Relaxed point defects in SrSi7P10 (P1)

Each is one defect in a periodic cell, named by the atoms that it adds and removes. Nearby atoms may have rearranged, and its site needn't be the most stable one. Unless it was free, the lattice is the bulk crystal's, which may come from another functional.

B in place of one Si atom (BP30Si20Sr3, charge -1), loosely relaxed in r2SCAN:
54
Lattice="-2.7665 -5.0131 -7.5843 -7.4806 -2.8025 7.5973 -8.3048 7.8084 0.0024" pbc="T T T"
Si -5.855 -2.533 -6.294
P -8.007 -2.376 -5.686
P -4.757 -4.047 -4.959
Si -8.017 1.847 -4.82
Si -11.008 0.146 -4.188
Si -4.768 0.111 -4.185
P -10.116 2.212 -4.115
Si -7.958 -1.506 -3.616
P -6.869 0.445 -3.359
P -13.103 0.46 -3.37
Si -4.792 -3.104 -2.909
Si -11.052 -3.161 -2.849
P -3.608 -1.208 -2.809
P -10.009 -1.182 -2.682
P -9.153 5.224 -2.214
P -6.87 -2.716 -2.065
Si -10.053 3.124 -1.989
Si -7.927 -4.766 -1.945
P -12.243 3.251 -1.39
P -6.11 3.274 -1.385
P -10.101 -4.562 -1.331
P -9.243 1.529 -0.672
P -3.099 1.487 -0.665
P -15.464 1.489 -0.59
Sr -10.24 -7.696 -0.02
Sr -6.198 0.035 -0.004
Sr -12.371 0.067 0.035
P -15.567 -1.437 0.643
P -9.416 -1.409 0.645
P -3.218 -1.418 0.61
Si -12.261 4.324 0.635
Si -6.086 4.322 0.647
Si -10.106 -3.502 0.717
P -12.313 -3.306 1.247
P -6.13 -3.314 1.261
Si -9.27 2.455 1.314
P -8.269 4.493 1.252
Si -15.513 2.493 1.364
P -11.423 2.638 1.895
P -9.287 -5.065 2.117
Si -3.18 -0.953 2.746
P -8.175 0.95 2.678
P -14.355 0.992 2.665
Si -9.319 -1.012 2.802
Si -6.18 -2.668 3.415
P -11.428 -0.586 3.463
P -5.27 -0.593 3.499
B -9.247 -4.285 3.947
Si -11.397 3.504 3.966
P -8.301 -2.528 4.216
Si -14.544 1.899 4.717
P -13.434 3.837 4.903
P -10.354 2.278 5.543
Si -11.403 0.239 5.613

B in place of one Si atom (BP30Si20Sr3, charge +1), loosely relaxed in r2SCAN:
54
Lattice="-2.7665 -5.0131 -7.5843 -7.4806 -2.8025 7.5973 -8.3048 7.8084 0.0024" pbc="T T T"
Si -5.869 -2.549 -6.272
P -8.015 -2.276 -5.684
P -4.79 -4.056 -4.921
Si -7.999 1.943 -4.847
Si -4.795 0.087 -4.171
Si -10.968 0.227 -4.127
P -10.025 2.288 -3.911
Si -8 -1.381 -3.635
P -13.101 0.479 -3.379
P -6.878 0.545 -3.373
Si -11.008 -3.177 -2.938
Si -4.977 -3.193 -2.855
P -3.76 -1.309 -2.723
P -10.031 -1.174 -2.664
P -6.973 -2.585 -2.068
B -9.54 2.909 -2.14
P -9.091 4.822 -2.092
Si -7.923 -4.622 -2.042
P -10.093 -4.627 -1.398
P -6.023 3.278 -1.344
P -12.817 3.079 -1.189
P -9.323 1.674 -0.782
P -14.756 1.985 -0.757
P -3.084 1.457 -0.634
Sr -0.366 -0.248 -0.084
Sr -6.2 0.133 0.019
Sr -12.253 -0.191 0.077
Si -10.109 -3.551 0.629
P -9.344 -1.489 0.626
P -3.285 -1.456 0.573
P -15.549 -1.292 0.605
Si -6.026 4.442 0.632
Si -12.404 4.31 0.713
Si -9.263 2.595 1.241
P -12.281 -3.356 1.267
P -8.207 4.621 1.284
P -6.193 -3.15 1.4
Si -15.333 2.594 1.367
P -9.242 -5.325 1.746
P -11.418 2.64 1.889
P -8.184 0.988 2.564
Si -3.18 -0.978 2.716
P -14.259 1.04 2.664
Si -9.32 -0.998 2.763
Si -6.138 -2.614 3.543
P -11.407 -0.638 3.484
P -5.259 -0.549 3.481
Si -9.225 -4.512 3.881
Si -11.358 3.495 3.97
P -8.267 -2.466 4.259
Si -14.439 1.87 4.75
P -13.387 3.848 4.973
P -10.29 2.247 5.523
Si -11.338 0.217 5.625

B in place of one Si atom (BP30Si20Sr3, atomic moments summing to 0.5 μB), loosely relaxed in r2SCAN:
54
Lattice="-2.7665 -5.0131 -7.5843 -7.4806 -2.8025 7.5973 -8.3048 7.8084 0.0024" pbc="T T T"
Si -5.865 -2.536 -6.3
P -8.01 -2.308 -5.707
P -4.778 -4.036 -4.953
Si -8.034 1.951 -4.855
Si -11.019 0.14 -4.178
Si -4.812 0.142 -4.211
P -10.145 2.209 -4.103
Si -7.969 -1.45 -3.636
P -13.107 0.459 -3.358
P -6.899 0.525 -3.4
Si -11.019 -3.178 -2.874
Si -4.869 -3.141 -2.893
P -10.01 -1.183 -2.679
P -3.777 -1.198 -2.748
P -6.911 -2.679 -2.061
P -9.07 5.076 -2.054
Si -10.089 3.016 -1.961
Si -7.913 -4.74 -1.917
P -12.291 3.244 -1.37
P -6.073 3.274 -1.396
P -10.1 -4.608 -1.347
P -3.106 1.468 -0.664
P -9.265 1.468 -0.635
P -15.115 1.793 -0.394
Sr -0.27 -0.086 0.027
Sr -6.227 0.106 -0.023
Sr -12.314 -0.057 0.136
P -9.362 -1.458 0.624
P -3.341 -1.46 0.629
P -15.602 -1.339 0.602
Si -6.079 4.389 0.611
Si -10.048 -3.551 0.679
Si -12.363 4.265 0.686
P -12.249 -3.353 1.25
P -6.233 -3.496 1.305
Si -9.279 2.476 1.311
P -8.265 4.513 1.252
B -15.419 2.518 1.418
P -9.069 -5.248 1.808
P -11.425 2.616 1.918
P -8.151 0.972 2.64
P -14.444 1.137 2.571
Si -9.311 -0.972 2.757
Si -3.172 -0.964 2.755
Si -6.13 -2.68 3.4
P -11.418 -0.586 3.45
P -5.229 -0.6 3.54
Si -9.227 -4.368 3.878
Si -11.393 3.497 3.984
P -8.217 -2.376 4.231
Si -14.487 1.881 4.69
P -13.428 3.854 4.944
P -10.318 2.261 5.543
Si -11.373 0.234 5.603

B in place of one Si atom (BP30Si20Sr3, charge +3), loosely relaxed in r2SCAN:
54
Lattice="-2.7665 -5.0131 -7.5843 -7.4806 -2.8025 7.5973 -8.3048 7.8084 0.0024" pbc="T T T"
Si -5.792 -2.444 -6.403
P -7.926 -2.236 -5.741
P -4.794 -3.99 -5.002
Si -8.081 1.985 -4.853
Si -4.756 0.154 -4.257
Si -11.08 0.103 -4.21
P -10.229 2.174 -4.081
Si -7.992 -1.353 -3.683
P -6.861 0.593 -3.455
P -13.171 0.523 -3.41
Si -4.979 -3.084 -2.963
Si -10.974 -3.162 -2.878
P -3.755 -1.224 -2.789
P -10.02 -1.158 -2.685
P -6.963 -2.573 -2.118
Si -7.834 -4.657 -2.014
P -9.185 4.9 -1.992
Si -10.22 2.785 -1.908
P -10.009 -4.642 -1.385
P -6.031 3.264 -1.441
P -12.726 3.311 -1.223
P -3.053 1.525 -0.742
P -9.452 1.286 -0.522
P -14.717 2.06 -0.535
Sr -6.175 0.398 -0.175
Sr -12.621 -0.247 0.117
Sr -8.628 7.57 0.075
P -3.439 -1.31 0.532
P -15.728 -1.299 0.605
Si -6.093 4.389 0.58
Si -9.865 -3.717 0.669
Si -12.559 4.504 0.722
P -8.284 -2.017 0.9
P -12.064 -3.268 1.184
P -8.311 4.447 1.227
Si -9.432 2.465 1.331
B -15.335 2.546 1.396
P -6.493 -3.365 1.573
P -8.977 -5.447 1.772
P -11.635 2.746 1.902
P -8.157 1.008 2.626
P -14.429 1.143 2.593
Si -3.224 -0.901 2.678
Si -9.076 -1.072 2.903
P -11.28 -0.611 3.281
P -5.279 -0.561 3.521
Si -6.179 -2.615 3.69
Si -9.204 -4.51 3.886
Si -11.449 3.539 3.987
P -8.253 -2.482 4.498
Si -14.554 1.832 4.721
P -13.449 3.794 5.041
Si -11.319 0.259 5.491
P -10.301 2.283 5.489

B in place of one Si atom (BP30Si20Sr3, charge +2, atomic moments summing to 0.5 μB), loosely relaxed in r2SCAN:
54
Lattice="-2.7665 -5.0131 -7.5843 -7.4806 -2.8025 7.5973 -8.3048 7.8084 0.0024" pbc="T T T"
Si -5.789 -2.44 -6.407
P -7.917 -2.25 -5.735
P -4.798 -4.008 -5.024
Si -8.081 1.952 -4.849
Si -4.767 0.171 -4.269
Si -11.038 0.124 -4.172
P -10.188 2.193 -4.076
Si -7.947 -1.416 -3.646
P -13.154 0.49 -3.415
P -6.861 0.564 -3.45
Si -4.886 -3.135 -2.959
Si -10.999 -3.143 -2.879
P -3.821 -1.179 -2.756
P -9.985 -1.169 -2.661
P -6.905 -2.68 -2.101
P -9.098 4.994 -1.982
Si -7.915 -4.72 -1.943
Si -10.146 2.935 -1.916
P -10.085 -4.609 -1.375
P -12.382 3.267 -1.383
P -6.022 3.271 -1.45
P -3.059 1.528 -0.747
P -9.34 1.372 -0.577
P -15.173 1.848 -0.359
Sr -6.152 0.387 -0.202
Sr -12.615 0.023 0.025
Sr -8.612 7.587 0.119
P -3.471 -1.365 0.564
P -15.684 -1.314 0.599
Si -12.513 4.394 0.609
Si -6.077 4.385 0.583
Si -9.922 -3.688 0.685
P -8.281 -2.039 0.876
P -12.116 -3.219 1.167
Si -9.387 2.475 1.307
P -8.281 4.471 1.262
P -6.528 -3.462 1.5
B -15.551 2.463 1.484
P -9.154 -5.382 1.922
P -11.594 2.7 1.863
P -8.139 1.02 2.624
P -14.478 1.132 2.588
Si -3.228 -0.919 2.701
Si -9.063 -1.054 2.882
P -11.274 -0.601 3.269
P -5.277 -0.59 3.55
Si -6.174 -2.651 3.618
Si -11.429 3.526 3.934
Si -9.251 -4.41 3.979
P -8.222 -2.42 4.494
Si -14.527 1.857 4.708
P -13.414 3.802 4.993
Si -11.311 0.269 5.479
P -10.314 2.305 5.476
